Relaxed structures: amorphous SiO2/HfO2 with an oxide layer of 75% Sc and 25% Te

Each slab has the added oxide between SiO2 below and HfO2 above. Learned potentials melted, quenched and relaxed it. DFT then relaxed only its middle, for up to 12 steps.

A slab (Hf24O109Sc6Si24Te2), relaxed in r2SCAN:
165
Lattice="10.5 0 0 0 10.5 0 0 0 29" pbc="T T F"
O 0.204 5.249 5.191
O 2.096 7.242 5.324
O 9.776 2.42 5.446
O 10 7.893 5.547
O 7.37 8.236 5.529
O 7.091 1.838 5.591
O 4.869 7.239 5.66
O 8.949 10.359 5.655
Si 0.604 6.722 5.812
Si 10.411 3.842 6.028
Si 8.625 1.405 6.078
Si 8.78 8.806 6.128
O 4.255 3.054 6.196
Si 3.409 7.758 6.169
O 3.461 9.398 6.194
Si 6.324 7.329 6.382
Si 5.748 2.313 6.479
O 1.421 3.504 6.611
O 7.015 5.874 6.571
O 9.135 4.276 6.941
O 5.224 0.851 7
Si 2.862 2.906 7.118
Si 3.783 0.12 7.225
O 2.651 1.291 7.187
O 6.499 3.457 7.351
Si 7.624 4.631 7.395
O 0.657 6.54 7.429
O 3.221 7.095 7.647
O 8.755 1.414 7.721
O 6.136 8.044 7.845
O 8.639 8.682 7.776
Si 1.826 6.92 8.47
O 3.176 3.6 8.576
Si 7.291 8.768 8.736
O 3.758 9.966 8.686
O 7.843 4.937 8.959
O 7.026 10.352 8.983
Si 8.079 1.104 9.137
O 1.628 8.36 9.213
O 1.835 5.689 9.502
O 0.874 3.099 9.649
O 7.225 2.362 9.659
Si 2.142 4.122 9.726
Si 2.795 9.308 9.85
O 7.746 7.974 10.045
O 9.44 1.063 10.067
Si 7.688 3.847 10.198
Si 10.271 2.364 10.6
O 3.769 8.297 10.661
O 9.169 3.537 10.901
O 2.098 10.351 10.909
O 2.762 4.102 11.224
O 6.607 4.222 11.3
Si 7.583 8.275 11.619
O 6.134 9.019 11.7
O 0.612 1.827 11.896
Si 4.69 8.352 11.971
O 8.694 9.291 12.175
Si 1.488 0.491 12.303
O 7.516 6.871 12.415
O 4.907 6.83 12.522
Si 3.036 4.697 12.696
Sc 6.058 3.363 12.941
O 4 9.347 13.034
O 0.482 10.031 13.142
O 2.729 0.981 13.267
O 5.486 1.293 13.341
O 4.162 3.854 13.355
O 2.063 5.712 13.356
Si 6.27 6.596 13.457
Si 9.48 9.506 13.599
Si 4.183 0.344 13.691
O 7.919 2.888 13.86
Te 9.742 3.528 13.961
O 6.397 5.106 14.051
O 9.471 8.132 14.426
O 8.649 0.111 14.526
O 6.388 7.825 14.52
Sc 6.663 0.77 15.105
O 4.005 6.959 15.102
Te 2.192 7.373 15.1
O 10.402 2.335 15.225
O 9.245 4.848 15.163
O 4.634 10.468 15.215
Sc 7.403 4.369 15.741
Sc 8.067 7.911 15.8
Sc 4.937 8.523 15.988
O 6.826 2.412 16.235
O 1.612 6.05 16.248
Sc 9.735 0.763 16.287
O 6.855 9.547 16.326
O 7.141 6.212 16.397
O 0.34 9.727 16.351
O 2.853 8.597 16.645
O 8.271 0.759 17.905
Hf 1.558 9.689 17.927
O 2.824 0.923 18.02
O 0.318 1.11 18.038
O 8.112 4.278 17.954
O 5.567 7.903 18.007
O 8.28 7.929 17.971
O 0.352 4.202 18.135
O 2.885 4.186 18.078
O 5.673 4.34 18.099
O 5.685 0.78 18.216
Hf 1.559 5.842 18.246
Hf 6.883 2.545 18.349
O 0.705 7.755 18.259
Hf 6.973 6.051 18.379
Hf 6.989 9.62 18.424
Hf 1.738 2.583 18.55
O 3.18 6.249 19.423
O 3.172 9.399 19.431
Hf 4.212 0.758 19.57
Hf 9.548 0.824 19.634
Hf 4.301 4.32 19.561
Hf 9.485 4.295 19.6
Hf 9.67 7.856 19.574
Hf 4.366 7.848 19.665
O 8.367 2.533 19.791
O 8.448 6.102 19.756
O 8.421 9.588 19.879
O 0.446 9.684 19.923
O 3.16 2.541 19.972
O 5.644 2.61 20.026
O 0.415 2.563 20.125
O 0.419 5.984 20.055
O 5.67 6.086 20.055
O 5.681 9.54 20.092
O 4.521 0.822 21.725
O 9.773 0.823 21.724
O 4.521 4.322 21.727
O 9.772 4.321 21.721
O 4.522 7.821 21.723
O 9.771 7.828 21.723
O 1.8 0.826 21.918
O 7.05 0.82 21.924
O 1.8 4.325 21.92
O 7.048 4.319 21.92
O 1.799 7.827 21.915
O 7.049 7.823 21.922
Hf 0.686 2.575 22.206
Hf 5.934 2.569 22.21
Hf 0.686 6.077 22.203
Hf 5.936 6.071 22.208
Hf 0.683 9.576 22.204
Hf 5.935 9.572 22.209
Hf 3.269 0.823 23.31
Hf 8.523 0.821 23.312
Hf 3.272 4.324 23.311
Hf 8.522 4.32 23.307
Hf 3.269 7.825 23.307
Hf 8.522 7.824 23.309
O 2.124 2.576 23.735
O 4.566 2.572 23.683
O 7.375 2.572 23.737
O 9.817 2.575 23.68
O 2.126 6.077 23.73
O 4.568 6.076 23.683
O 7.377 6.071 23.732
O 9.818 6.076 23.677
O 2.119 9.576 23.734
O 4.56 9.572 23.677
O 7.371 9.572 23.742
O 9.813 9.576 23.679

A slab (Hf24O109Sc6Si24Te2), relaxed in r2SCAN:
165
Lattice="10.5 0 0 0 10.5 0 0 0 29" pbc="T T F"
O 7.592 0.254 5.284
O 5.003 0.852 5.274
O 8.409 8.034 5.289
O 10.147 10.115 5.51
O 2.281 0.068 5.56
O 4.732 4.597 5.724
O 7.334 5.437 5.661
O 6.743 2.852 5.829
Si 8.635 9.6 5.811
Si 6.46 1.243 5.944
O 3.147 2.494 6.027
O 2.041 4.934 5.997
Si 3.574 0.929 6.072
O 9.927 5.965 6.094
Si 8.407 6.592 6.119
Si 6.264 4.363 6.279
Si 3.355 4.049 6.412
Si 0.918 10.482 6.458
Si 0.693 5.272 6.865
O 0.814 1.424 7.181
O 8.428 9.501 7.421
O 3.861 0.274 7.548
O 6.341 0.931 7.537
O 0.218 3.897 7.53
O 7.872 6.981 7.612
O 5.873 8.886 7.727
O 0.94 9.397 7.662
O 6.105 4.55 7.911
O 3.555 4.084 8.038
O 1.153 6.205 8.093
Si 7.405 8.448 8.116
Si 5.293 10.36 8.189
Si 0.314 2.493 8.271
O 9.287 2.164 8.664
Si 4.897 4.13 8.951
Si 0.49 9.439 9.23
O 1.31 2.389 9.549
Si 0.92 6.593 9.641
O 0.041 7.956 9.598
O 7.601 8.431 9.714
O 9.787 10.41 9.732
O 5.286 2.784 9.752
O 5.203 10.439 9.78
Si 9.066 1.34 10.04
O 4.619 5.296 10.046
O 1.808 9.721 10.144
O 2.418 6.843 10.182
O 4.732 7.933 10.2
O 7.536 1.437 10.484
Si 3.926 6.61 10.663
O 0.154 5.831 10.835
Si 5.02 9.335 10.934
Si 6.264 2.383 11.008
Si 1.052 2.258 11.15
O 9.939 1.988 11.276
Si 7.562 8.007 11.283
O 6.961 6.502 11.449
O 6.864 3.822 11.532
Si 2.204 10.008 11.678
O 1.471 3.634 11.831
O 6.404 9.147 11.806
O 1.847 1.067 11.908
O 3.794 9.75 11.905
O 8.963 8.062 12.04
O 5.606 1.494 12.143
O 3.892 6.61 12.27
Si 6.953 5.19 12.399
Sc 0.009 6.927 12.446
O 1.469 9.021 12.798
O 8.396 5.115 13.207
Si 1.783 4.144 13.336
Sc 6.744 0.359 13.36
O 3.377 4.34 13.462
O 5.789 5.345 13.495
Si 4.219 5.733 13.615
O 0.981 5.536 13.668
Te 9.236 3.432 13.818
O 7.827 2.14 13.887
O 7.469 9.173 14.18
O 1.216 3.056 14.386
Te 2.315 9.092 14.754
O 3.699 6.534 14.895
O 6.085 0.642 15.222
O 1.721 0.251 15.317
O 1.1 7.847 15.333
O 8.949 3.686 15.632
Sc 2.011 5.863 15.946
Hf 7.179 2.269 16.023
O 5.866 3.709 15.965
Hf 7.229 9.558 16.018
Sc 1.939 2.255 16.075
O 8.507 0.486 16.317
O 2.873 4.058 16.418
O 0.433 5.672 17.447
O 0.525 2.309 17.49
Hf 4.686 3.829 17.533
O 8.179 8.564 17.528
O 5.689 9.209 17.485
O 5.839 1.812 17.631
O 2.845 6.436 17.608
O 3.235 1.884 17.674
O 8.322 2.477 17.763
O 5.358 5.735 17.799
O 3.166 9.247 17.817
O 0.216 9.183 17.878
Sc 9.818 0.523 17.98
O 8.436 5.685 17.962
Hf 9.635 4.043 18.081
Hf 4.506 0.33 18.234
Hf 9.731 7.355 18.165
Hf 4.494 7.505 18.173
Hf 1.897 2.276 19.289
O 5.935 3.766 19.265
Sc 6.917 5.579 19.328
Hf 1.909 5.683 19.269
Hf 7.191 9.097 19.336
Hf 1.734 9.223 19.292
O 0.801 0.571 19.44
Hf 7.1 2.141 19.368
O 0.679 3.985 19.436
O 0.752 7.355 19.536
O 5.989 7.509 19.539
O 5.968 0.295 19.625
O 8.524 0.373 19.578
O 3.23 3.992 19.551
O 3.273 0.463 19.807
O 8.513 3.841 19.806
O 3.302 7.439 19.804
O 8.62 7.606 19.821
O 2.137 2.19 21.412
O 7.386 2.193 21.423
O 2.135 5.694 21.416
O 7.382 5.696 21.429
O 2.133 9.185 21.412
O 7.38 9.189 21.425
O 4.666 2.189 21.613
O 9.913 2.191 21.617
O 4.665 5.689 21.61
O 9.911 5.691 21.617
O 4.662 9.187 21.619
O 9.909 9.187 21.621
Hf 3.553 0.438 21.895
Hf 8.801 0.439 21.907
Hf 3.551 3.939 21.895
Hf 8.799 3.94 21.91
Hf 3.548 7.437 21.898
Hf 8.795 7.439 21.912
Hf 0.891 2.187 23.001
Hf 6.136 2.188 23.007
Hf 0.885 5.688 23.003
Hf 6.13 5.688 23.01
Hf 0.889 9.185 23.002
Hf 6.134 9.187 23.01
O 2.184 0.435 23.366
O 4.989 0.44 23.429
O 7.431 0.44 23.378
O 10.244 0.439 23.43
O 2.184 3.934 23.369
O 4.987 3.941 23.427
O 7.43 3.936 23.384
O 10.243 3.941 23.431
O 2.184 7.441 23.376
O 4.987 7.435 23.429
O 7.431 7.443 23.39
O 10.242 7.436 23.434

A slab (Hf24O109Sc6Si24Te2), relaxed in r2SCAN:
165
Lattice="10.5 0 0 0 10.5 0 0 0 29" pbc="T T F"
O 1.678 7.81 5.22
O 2.26 10.498 5.452
O 1.025 2.388 5.662
O 1.518 5.007 5.717
O 9.948 6.637 5.685
O 4.038 8.484 5.872
O 7.526 5.428 5.991
Si 1.042 6.544 6.001
Si 2.509 8.99 5.978
Si 2.102 1.363 6.328
O 3.497 2.172 6.317
O 5.747 3.474 6.392
Si 0.705 3.779 6.437
O 9.637 4.157 6.41
O 5.216 6.1 6.352
O 5.687 0.768 6.478
Si 9.001 5.64 6.539
Si 6.244 4.941 6.838
Si 4.978 2.168 6.932
Si 4.938 7.596 6.88
O 6.199 8.6 7.152
O 2.074 9.091 7.53
O 1.365 6.654 7.6
Si 6.011 10.142 7.619
O 1.629 1.094 7.876
O 0.963 3.523 8.039
O 8.922 6.267 8.031
O 4.189 7.248 8.248
O 7.383 0.137 8.287
O 9.574 1.588 8.336
O 6.573 4.87 8.445
Si 1.471 7.997 8.526
O 4.911 2.234 8.575
O 4.709 10.22 8.645
Si 0.591 2.062 8.679
O 10.448 8.305 8.953
Si 8.236 1.189 9.155
Si 9.497 7.035 9.343
Si 4.586 1.011 9.643
O 7.469 2.564 9.559
Si 6.915 4.067 9.789
Si 3.813 7.3 9.799
O 2.295 7.813 9.877
O 0.771 1.991 10.277
O 3.221 1.315 10.398
O 10.321 6.051 10.394
O 8.281 7.229 10.397
O 8.833 0.499 10.501
O 3.93 5.825 10.453
O 4.741 8.308 10.632
O 5.689 0.734 10.804
O 8.027 4.717 10.774
O 5.705 4.004 10.877
Si 1.981 1.771 11.344
Si 9.007 5.994 11.417
Si 4.938 5.259 11.582
Si 9.026 0.457 12.099
O 2.208 3.206 12.056
O 5.878 6.5 12.109
Si 5.062 7.958 12.184
Si 5.967 0.339 12.359
O 1.712 0.623 12.453
Sc 8.294 3.257 12.461
O 7.515 0.719 12.629
O 9.505 4.789 12.556
O 9.706 9.59 12.591
O 5.932 9.23 12.68
O 9.661 1.764 12.84
O 8.845 7.013 12.811
O 4.203 4.668 12.866
O 3.772 7.724 13.069
Si 2.671 4.262 13.184
O 5.17 1.237 13.393
O 1.733 5.541 13.428
Si 9.505 8.317 13.546
O 7.583 3.117 14.22
O 0.301 7.682 14.232
Sc 10.205 5.617 14.283
Te 2.525 0.659 14.357
Sc 2.462 7.366 14.471
O 2.835 3.473 14.62
O 8.365 8.738 14.683
O 2.299 9.413 14.819
O 10.311 3.691 14.968
Sc 6.039 1.981 15.108
Sc 9.309 2.006 15.054
Te 7.045 7.437 15.134
O 0.948 1.341 15.475
O 8.285 6.117 15.645
O 7.662 1.01 15.746
O 4.275 1.158 15.821
O 3.746 6.761 15.929
Hf 1.523 3.545 16.003
O 0.97 5.653 15.953
O 6.838 7.853 16.946
O 9.566 2.227 17.349
O 6.032 2.473 17.351
O 2.312 2.279 17.491
O 2.49 4.708 17.608
O 9.435 4.837 17.737
O 5.961 5.3 17.715
Hf 4.026 6.17 17.733
O 2.568 10.248 17.698
O 9.411 10.232 17.668
O 5.981 10.374 17.737
Sc 0.72 0.868 17.835
Hf 4.235 1.02 17.751
Hf 7.739 1.034 17.765
Hf 0.668 6.01 17.865
Hf 7.88 6.189 17.954
O 9.745 7.387 18.023
O 2.129 7.248 18.378
O 4.486 7.792 18.821
Hf 5.964 3.681 19.063
Hf 2.478 3.443 19.236
Hf 9.493 3.414 19.164
Hf 2.667 8.971 19.179
Hf 6.052 8.964 19.153
Hf 9.355 8.97 19.17
O 4.26 2.419 19.265
O 7.715 2.43 19.281
O 7.627 7.675 19.343
O 0.696 2.265 19.416
O 0.766 4.88 19.62
O 4.172 4.916 19.615
O 7.717 4.933 19.624
O 0.746 9.838 19.564
O 7.748 10.237 19.626
O 4.293 10.182 19.673
O 2.489 3.742 21.3
O 5.991 3.742 21.301
O 9.492 3.743 21.303
O 2.491 8.992 21.289
O 5.988 8.994 21.289
O 9.491 8.997 21.287
O 2.49 1.018 21.483
O 5.99 1.018 21.487
O 9.49 1.023 21.485
O 2.491 6.266 21.494
O 5.991 6.266 21.493
O 9.491 6.269 21.483
Hf 0.74 5.151 21.784
Hf 4.24 5.152 21.785
Hf 7.741 5.151 21.785
Hf 0.739 10.403 21.771
Hf 4.239 10.402 21.769
Hf 7.74 10.405 21.77
Hf 2.49 2.484 22.879
Hf 5.99 2.484 22.881
Hf 9.491 2.485 22.883
Hf 2.491 7.74 22.876
Hf 5.992 7.741 22.875
Hf 9.491 7.739 22.87
O 0.739 9.03 23.241
O 4.238 9.031 23.243
O 7.737 9.03 23.239
O 0.74 1.335 23.302
O 4.239 1.335 23.299
O 7.74 1.335 23.303
O 0.742 3.777 23.256
O 4.239 3.777 23.254
O 7.739 3.777 23.257
O 0.736 6.59 23.305
O 4.241 6.59 23.308
O 7.744 6.591 23.305

A slab (Hf24O109Sc6Si24Te2), relaxed in r2SCAN:
165
Lattice="10.5 0 0 0 10.5 0 0 0 29" pbc="T T F"
O 5.72 2.302 5.223
O 0.426 2.668 5.158
O 3.056 2.138 5.28
O 8.345 2.953 5.31
O 6.562 4.777 5.789
Si 6.883 3.196 5.918
Si 9.728 3.36 6.019
Si 4.426 1.811 6.071
Si 1.737 2.535 6.114
O 10.031 4.957 6.144
O 4.343 6.039 6.113
O 3.531 8.483 6.191
O 1.696 6.511 6.292
O 4.562 0.267 6.447
Si 3.181 6.99 6.693
Si 5.746 5.693 6.838
O 1.871 3.975 6.882
Si 0.891 5.282 6.984
O 1.403 1.349 7.19
O 6.633 6.939 7.325
Si 4.098 9.515 7.314
O 4.299 2.592 7.494
O 6.863 2.815 7.513
O 9.836 2.84 7.573
O 9.449 0.381 8.048
Si 0.095 1.511 8.145
O 5.412 4.876 8.199
O 5.341 8.984 8.203
Si 5.512 3.273 8.313
O 3.284 7.019 8.328
O 7.892 8.933 8.375
O 0.522 5.616 8.522
Si 6.588 8.017 8.53
O 2.936 9.624 8.466
Si 8.531 10.176 9.154
Si 2.838 8.241 9.348
O 0.425 1.919 9.671
O 7.406 0.637 9.809
O 5.751 2.743 9.816
O 1.434 7.628 9.904
Si 0.905 6.094 9.991
O 6.5 7.335 9.983
O 9.44 9.552 10.334
Si 7.036 2.046 10.559
O 1.896 4.89 10.621
O 8.331 2.972 10.703
O 3.716 8.502 10.668
Sc 10.235 3.245 10.92
O 10.163 5.937 11.008
Si 6.7 7.11 11.559
Si 10.072 9.44 11.779
O 6.904 5.548 11.885
O 3.685 6.208 11.925
O 0.937 10.325 11.868
O 6.479 1.641 12.045
Si 2.531 5.124 12.137
Si 3.897 7.798 12.114
O 0.172 8.015 12.225
O 7.937 7.969 12.203
O 5.501 7.846 12.401
O 0.352 2.37 12.579
Si 10.359 6.412 12.731
Si 1.213 1.058 12.887
O 2.809 1.348 12.93
O 3.152 3.872 12.881
O 1.334 5.739 13.008
O 9.12 10.065 12.992
O 9.275 5.207 13.086
Si 7.675 5.114 13.27
O 3.072 8.413 13.323
Te 7.334 9.463 13.406
Si 6.441 2.232 13.548
O 7.271 3.606 13.68
Si 3.351 2.582 13.834
O 4.931 2.417 14.07
Sc 1.357 8.81 14.178
O 10.341 7.222 14.32
O 0.923 0.356 14.361
O 7.262 6.18 14.371
O 7.159 1.145 14.533
O 7.503 8.745 15.101
O 2.515 2.605 15.25
O 2.81 5.306 15.791
Sc 0.707 1.56 16.034
O 1.994 8.54 16.043
Te 0.35 6.501 16.149
O 9.316 5.316 16.155
Hf 7.716 6.817 16.175
Sc 4.095 6.647 16.322
Sc 7.783 1.476 16.42
O 5.9 5.937 16.518
O 9.508 0.576 16.693
O 9.585 7.849 16.674
O 4.753 3.201 16.952
Hf 2.872 3.775 17.024
O 0.658 3.258 17.319
O 4.391 8.379 17.319
O 1.6 0.761 17.496
O 7.74 3.194 17.471
Hf 2.533 9.458 17.803
O 7.43 8.284 17.862
O 7.255 0.393 17.977
Hf 5.972 4.325 18.019
O 4.214 0.263 18.105
O 3.961 5.43 18.076
O 7.759 5.679 18.063
Hf 9.223 9.414 18.13
Hf 9.465 4.339 18.224
O 0.398 5.965 18.197
Hf 5.774 9.392 18.422
O 0.641 8.973 18.503
O 2.766 2.837 18.992
Sc 1.03 1.801 19.218
O 9.472 2.553 19.329
O 2.692 8.015 19.285
O 5.913 2.636 19.384
O 9.288 7.819 19.643
Hf 4.146 1.52 19.663
Hf 7.695 1.603 19.685
Hf 4.035 6.563 19.716
Hf 7.594 6.817 19.715
Hf 0.782 7.228 19.736
O 5.735 7.832 19.711
O 9.065 0.011 19.874
O 5.855 5.305 19.937
O 2.367 0.402 19.998
O 9.159 5.205 20.042
O 5.86 0.13 20.069
O 2.257 5.707 20.148
O 0.574 3.559 21.615
O 4.076 3.559 21.612
O 7.584 3.557 21.615
O 0.573 8.811 21.604
O 4.075 8.811 21.605
O 7.579 8.806 21.607
O 0.573 0.837 21.799
O 4.078 0.837 21.801
O 7.577 0.834 21.796
O 0.572 6.085 21.807
O 4.073 6.084 21.808
O 7.576 6.083 21.808
Hf 2.321 4.97 22.098
Hf 5.824 4.972 22.099
Hf 9.324 4.966 22.102
Hf 2.323 10.223 22.085
Hf 5.826 10.22 22.089
Hf 9.325 10.217 22.085
Hf 0.574 2.302 23.195
Hf 4.076 2.306 23.194
Hf 7.577 2.299 23.194
Hf 0.572 7.558 23.191
Hf 4.072 7.559 23.191
Hf 7.575 7.556 23.194
O 2.324 1.156 23.614
O 5.829 1.155 23.617
O 9.323 1.151 23.615
O 2.326 3.597 23.569
O 5.824 3.598 23.569
O 9.325 3.594 23.577
O 2.321 6.409 23.622
O 5.824 6.412 23.621
O 9.322 6.407 23.624
O 9.324 8.849 23.563
O 2.321 8.851 23.557
O 5.82 8.852 23.563

A slab (Hf24O109Sc6Si24Te2), relaxed in r2SCAN:
165
Lattice="10.5 0 0 0 10.5 0 0 0 29" pbc="T T F"
O 8.34 2.939 5.35
O 9.342 5.638 5.589
O 2.795 9.296 5.78
O 4.373 0.968 5.938
O 0.444 3.66 5.948
O 0.24 7.899 5.913
Si 9.357 4.074 6.036
O 2.63 5.498 6.054
O 7.881 7.636 6.31
O 5.598 9.187 6.36
O 5.832 3.13 6.478
Si 9.432 7.019 6.457
Si 4.148 9.952 6.485
O 2.979 3.093 6.554
O 5.072 6.774 6.647
Si 1.805 4.212 6.679
Si 1.552 8.604 6.652
Si 4.413 2.364 6.786
Si 7.42 2.819 6.758
Si 6.339 7.835 6.924
Si 3.541 6.37 7.102
O 8.438 3.956 7.434
O 2.469 7.542 7.517
O 0.802 9.751 7.516
O 7.462 1.465 7.691
O 9.897 6.681 7.997
O 1.189 4.68 8.136
O 3.784 10.035 8.078
O 4.423 2.023 8.374
O 3.766 5.393 8.377
O 6.7 7.83 8.502
O 9.77 1.144 8.742
Si 0.62 0.262 8.755
O 1.883 1.278 8.756
Si 3.447 0.871 8.939
Si 0.252 5.694 8.997
Si 8.202 1.289 9.146
O 7.899 2.67 9.88
O 9.718 4.871 9.943
Si 4.279 5.521 9.918
O 5.848 5.881 9.972
O 1.076 6.625 9.997
Si 6.672 7.275 10.042
O 0.743 9.818 10.052
O 7.976 0.092 10.241
O 3.445 0.939 10.569
O 4.092 4.074 10.649
O 3.543 6.8 10.612
O 8.117 6.83 10.684
O 6.008 8.385 11.02
Si 8.869 5.472 11.19
Si 2.053 6.805 11.272
Si 7.559 2.834 11.436
Si 0.851 9.629 11.629
O 6.018 2.465 11.652
Si 8.414 0.124 11.834
Si 2.481 1.568 11.793
O 1.351 2.72 11.829
O 7.833 4.365 11.792
Si 4.679 3.301 11.955
O 1.477 8.179 11.98
O 9.833 9.891 12.196
O 8.465 1.723 12.259
O 2.124 5.626 12.332
O 1.788 0.202 12.393
O 9.885 5.646 12.44
Si 6.108 8.801 12.607
O 3.678 2.249 12.686
O 7.312 9.908 12.72
Sc 0.928 4.321 13.059
O 5.035 4.413 13.057
O 4.822 9.517 13.277
O 6.616 7.507 13.423
Te 9.709 7.094 14.201
Si 4.358 4.859 14.434
O 4.186 6.463 14.485
O 10.238 3.517 14.605
O 0.701 6.035 14.678
O 2.933 4.18 14.819
O 2.456 0.728 15.004
O 8.321 6.186 15.071
Hf 4.15 9.933 15.11
Hf 6.294 6.713 15.215
O 2.514 8.634 15.206
Sc 0.994 9.965 15.306
Te 8.939 2.502 15.359
O 5.544 4.739 15.567
Sc 2.47 6.725 15.63
O 10.053 1.024 15.675
O 10.216 8.341 15.676
O 4.831 1.241 15.785
Sc 3.013 2.41 15.838
O 5.455 8.446 15.786
O 9.255 3.004 17.241
O 1.409 2.758 17.284
O 6.535 6.57 17.341
O 1.236 10.019 17.333
O 1.325 6.496 17.353
O 3.906 6.573 17.383
O 3.925 9.891 17.447
O 6.549 2.926 17.491
O 3.981 3.012 17.537
O 9.323 6.467 17.637
O 6.459 10.037 17.618
O 9.296 9.979 17.743
Hf 5.376 1.272 17.821
Sc 5.36 4.68 17.764
Sc 0.061 4.824 17.811
Hf 10.446 8.189 17.833
Hf 0.075 1.18 17.885
Hf 5.324 8.28 17.864
Hf 2.678 6.449 19.011
Hf 7.893 6.463 19.043
Hf 2.655 9.946 19.024
Hf 2.646 2.996 19.06
Hf 7.866 3.025 19.052
Hf 7.846 9.988 19.101
O 1.516 4.703 19.165
O 6.769 4.768 19.236
O 1.503 8.236 19.184
O 1.523 1.179 19.298
O 6.769 8.195 19.308
O 4.054 1.208 19.446
O 6.807 1.278 19.38
O 9.309 4.631 19.441
O 9.331 1.406 19.457
O 4.026 4.76 19.459
O 4.025 8.229 19.495
O 9.275 8.193 19.529
O 2.897 2.985 21.166
O 8.148 2.985 21.156
O 2.898 6.484 21.167
O 8.149 6.484 21.156
O 2.897 9.986 21.167
O 8.148 9.986 21.157
O 0.175 2.982 21.357
O 5.423 2.98 21.361
O 0.176 6.482 21.355
O 5.423 6.479 21.36
O 0.174 9.98 21.358
O 5.423 9.98 21.361
Hf 9.562 1.231 21.641
Hf 9.562 4.731 21.641
Hf 9.562 8.23 21.641
Hf 4.31 1.231 21.653
Hf 4.31 4.73 21.653
Hf 4.311 8.23 21.652
Hf 1.645 2.98 22.749
Hf 6.899 2.979 22.743
Hf 1.644 6.48 22.748
Hf 6.899 6.479 22.742
Hf 1.645 9.979 22.749
Hf 6.899 9.979 22.743
O 2.939 1.234 23.126
O 8.192 1.233 23.113
O 2.939 4.731 23.125
O 8.192 4.732 23.111
O 2.94 8.233 23.123
O 8.191 8.232 23.111
O 0.498 1.23 23.169
O 5.752 1.23 23.174
O 0.498 4.732 23.171
O 5.752 4.73 23.174
O 0.497 8.229 23.171
O 5.752 8.229 23.174
